Relaxed crystal structures

MnCoSn (Pmmn), no spin, relaxed in r2SCAN:
{"group": "Pmmn", "origin": 2, "cell": {"a": 4.089, "b": 4.673, "c": 8.855}, "sites": [["Mn", "4e", 0.25, -0.0389, 0.2278], ["Co", "2a", 0.25, 0.25, 0.6593], ["Co", "2b", 0.25, 0.75, 0.8138], ["Sn", "2a", 0.25, 0.25, 0.9602], ["Sn", "2b", 0.25, 0.75, 0.5294]]}

Mn3Ni5Sn4 (P-3m1), relaxed in r2SCAN:
{"group": "P-3m1", "cell": {"a": 4.333, "c": 10.99}, "sites": [["Ni", "1a", 0, 0, 0], ["Mn", "2c", 0, 0, 0.2429], ["Mn", "1b", 0, 0, 0.5], ["Sn", "2d", "1/3", "2/3", 0.1091], ["Ni", "2d", "1/3", "2/3", 0.869], ["Ni", "2d", "1/3", "2/3", 0.3722], ["Sn", "2d", "1/3", "2/3", 0.6267]]}

MnRuSn (Cmcm), relaxed in r2SCAN:
{"group": "Cmcm", "cell": {"a": 4.286, "b": 8.858, "c": 5.263}, "sites": [["Mn", "4a", 0, 0, 0], ["Ru", "4c", 0, 0.395, 0.25], ["Sn", "4c", 0, 0.6977, 0.25]]}

MnRuSn (Pnma), relaxed in r2SCAN:
{"group": "Pnma", "cell": {"a": 5.277, "b": 4.352, "c": 8.564}, "sites": [["Mn", "4c", 0.073, 0.25, 0.2177], ["Ru", "4c", 0.1959, 0.25, 0.862], ["Sn", "4c", 0.1953, 0.25, 0.5493]]}

MnRuSn (P21/m), relaxed in r2SCAN:
{"group": "P2_1/m", "cell": {"a": 5.294, "b": 4.343, "c": 8.56, "beta": 91.73}, "sites": [["Mn", "2e", 0.0723, 0.25, 0.2172], ["Mn", "2e", 0.5708, 0.25, 0.2785], ["Ru", "2e", 0.1995, 0.25, 0.8599], ["Ru", "2e", 0.6912, 0.25, 0.6328], ["Sn", "2e", 0.1906, 0.25, 0.55], ["Sn", "2e", 0.7, 0.25, 0.9487]]}

MnIrSn (Cmcm), relaxed in r2SCAN:
{"group": "Cmcm", "cell": {"a": 4.161, "b": 8.986, "c": 5.524}, "sites": [["Mn", "4a", 0, 0, 0], ["Ir", "4c", 0, 0.4001, 0.25], ["Sn", "4c", 0, 0.7, 0.25]]}

MnRuSn (F-43m), relaxed in r2SCAN:
{"group": "F-43m", "cell": {"a": 6.105}, "sites": [["Mn", "4b", 0.5, 0.5, 0.5], ["Sn", "4a", 0, 0, 0], ["Ru", "4c", 0.25, 0.25, 0.25]]}

MnRuSn (P4/nmm), relaxed in r2SCAN:
{"group": "P4/nmm", "origin": 2, "cell": {"a": 4.203, "c": 6.175}, "sites": [["Ru", "2a", 0.75, 0.25, 0], ["Sn", "2c", 0.25, 0.25, 0.2794], ["Mn", "2c", 0.25, 0.25, 0.7425]]}
